Relaxed point defects in Ac2CuGa3 (P6/mmm)

Each is one defect in a periodic cell, named by the atoms that it adds and removes. Nearby atoms may have rearranged, and its site needn't be the most stable one. Unless it was free, the lattice is the bulk crystal's, which may come from another functional.

One Ac vacancy (Ac15Cu8Ga24), relaxed in r2SCAN:
47
Lattice="-4.3649 7.5603 4.6334 -4.3649 -7.5603 4.6334 17.4597 0 0" pbc="T T T"
Ac 0.071 0 0.015
Ac 13.095 0 0
Ga 8.714 -2.554 2.258
Ga 0.017 -2.543 2.288
Cu 13.1 -2.521 2.308
Ga 10.935 -1.272 2.304
Ga 15.253 -1.28 2.305
Ga 10.935 1.272 2.304
Ga 15.253 1.28 2.305
Ga 0.017 2.543 2.288
Cu 13.1 2.521 2.308
Ga 8.714 2.554 2.258
Ga 2.239 -1.28 2.425
Ga 6.489 -1.268 2.407
Ga 2.239 1.28 2.425
Ga 6.489 1.268 2.407
Cu 4.359 -2.543 2.461
Cu 4.359 2.543 2.461
Ac -2.1 -3.864 4.612
Ac 10.895 -3.791 4.615
Ac -4.359 0 4.634
Ac 0 0 4.633
Ac 4.359 0 4.633
Ac 8.73 0 4.633
Ac 10.895 3.791 4.615
Ac -2.1 3.864 4.612
Ac 2.1 -3.864 4.655
Ac 6.565 -3.791 4.652
Ac 6.565 3.791 4.652
Ac 2.1 3.864 4.655
Cu -4.359 -2.543 6.806
Ga -2.239 -1.28 6.842
Ga -2.239 1.28 6.842
Cu -4.359 2.543 6.806
Ga 10.97 -1.268 6.86
Ga 10.97 1.268 6.86
Ga 8.746 -2.554 7.008
Ga -0.017 -2.543 6.978
Cu 4.36 -2.521 6.959
Ga 2.207 -1.28 6.961
Ga 6.525 -1.272 6.963
Ga 2.207 1.28 6.961
Ga 6.525 1.272 6.963
Ga -0.017 2.543 6.978
Cu 4.36 2.521 6.959
Ga 8.746 2.554 7.008
Ac -0.071 0 9.252

One Cu vacancy (Ac16Cu7Ga24), relaxed in r2SCAN:
47
Lattice="-4.3649 7.5603 4.6334 -4.3649 -7.5603 4.6334 17.4597 0 0" pbc="T T T"
Ga 0.008 -2.574 2.326
Cu 4.346 -2.498 2.293
Ga 8.718 -2.544 2.297
Cu 13.093 -2.519 2.328
Ga 2.193 -1.254 2.309
Ga 6.495 -1.272 2.271
Ga 10.935 -1.258 2.32
Ga 15.234 -1.292 2.349
Ga 2.195 1.274 2.314
Ga 6.496 1.311 2.297
Ga 10.935 1.278 2.318
Ga 15.22 1.288 2.324
Ga -0.027 2.493 2.308
Cu 4.339 2.518 2.306
Cu 13.082 2.507 2.31
Ga 8.734 2.555 2.321
Ac 8.729 -7.537 4.638
Ac 6.56 -3.78 4.619
Ac 10.917 -3.769 4.582
Ac 2.237 -3.74 4.635
Ac -4.362 0.001 4.644
Ac 4.356 0.042 4.611
Ac 8.698 0.003 4.618
Ac -2.175 3.807 4.634
Ac 2.19 3.788 4.604
Ac 10.929 3.762 4.631
Ac 13.06 7.545 4.632
Ac -2.178 -3.789 4.65
Ac -0.029 -0.02 4.675
Ac 6.585 3.798 4.671
Ga 8.717 -2.59 6.929
Ga -4.378 -2.524 6.937
Cu 4.364 -2.525 6.947
Ga 6.49 -1.282 6.937
Ga 10.875 -1.265 6.939
Ga 2.211 1.294 6.937
Ga 6.499 1.281 6.941
Cu 4.359 2.531 6.942
Ga 0.012 2.573 6.93
Ga 0.091 -2.62 6.957
Ga 2.226 -1.255 6.953
Ga -6.522 1.275 6.956
Ga -2.234 1.397 6.955
Cu -4.391 2.515 6.958
Ga 8.737 2.543 6.952
Ac -0.021 0 9.231
Ac -4.372 0.008 9.253

One Ga vacancy (Ac16Cu8Ga23), relaxed in r2SCAN:
47
Lattice="-4.3649 7.5603 4.6334 -4.3649 -7.5603 4.6334 17.4597 0 0" pbc="T T T"
Ac -0.012 0.027 0.055
Ga 0 -2.58 2.317
Ga 8.73 -2.575 2.317
Cu 4.369 -2.531 2.267
Ga 2.218 -1.302 2.308
Ga 6.518 -1.299 2.31
Ga 10.941 -1.299 2.323
Ga 15.241 -1.302 2.325
Ga 2.29 1.233 2.318
Ga 15.169 1.233 2.315
Ga 6.496 1.269 2.312
Ga 10.964 1.269 2.322
Cu 4.371 2.527 2.315
Cu 13.088 2.527 2.319
Ga 8.73 2.566 2.317
Cu 13.09 -2.531 2.367
Ac 4.376 -7.551 4.628
Ac 2.174 -3.799 4.62
Ac 6.556 -3.794 4.63
Ac 0.012 0.027 4.579
Ac 8.718 0.009 4.638
Ac 13.08 -0.013 4.641
Ac -2.2 3.774 4.599
Ac 2.191 3.782 4.581
Ac 6.539 3.767 4.636
Ac 10.92 3.762 4.646
Ac 0.015 7.547 4.625
Ac 8.717 7.522 4.613
Ac -2.165 -3.787 4.668
Ac 10.903 -3.779 4.685
Ac 4.378 -0.038 4.653
Ga 0.023 -2.561 6.931
Ga -2.148 -1.267 6.938
Ga 2.211 -1.289 6.946
Ga -2.228 1.269 6.926
Ga 2.218 1.275 6.934
Ga 0.001 2.565 6.888
Ga 8.707 -2.561 6.969
Cu 4.365 -2.522 6.95
Cu -4.365 -2.303 6.95
Ga 6.519 -1.289 6.954
Ga 10.878 -1.267 6.962
Ga -6.502 1.269 6.974
Ga 6.512 1.275 6.966
Cu -4.365 2.518 6.95
Cu 4.365 2.513 6.95
Ga 8.729 2.565 7.012
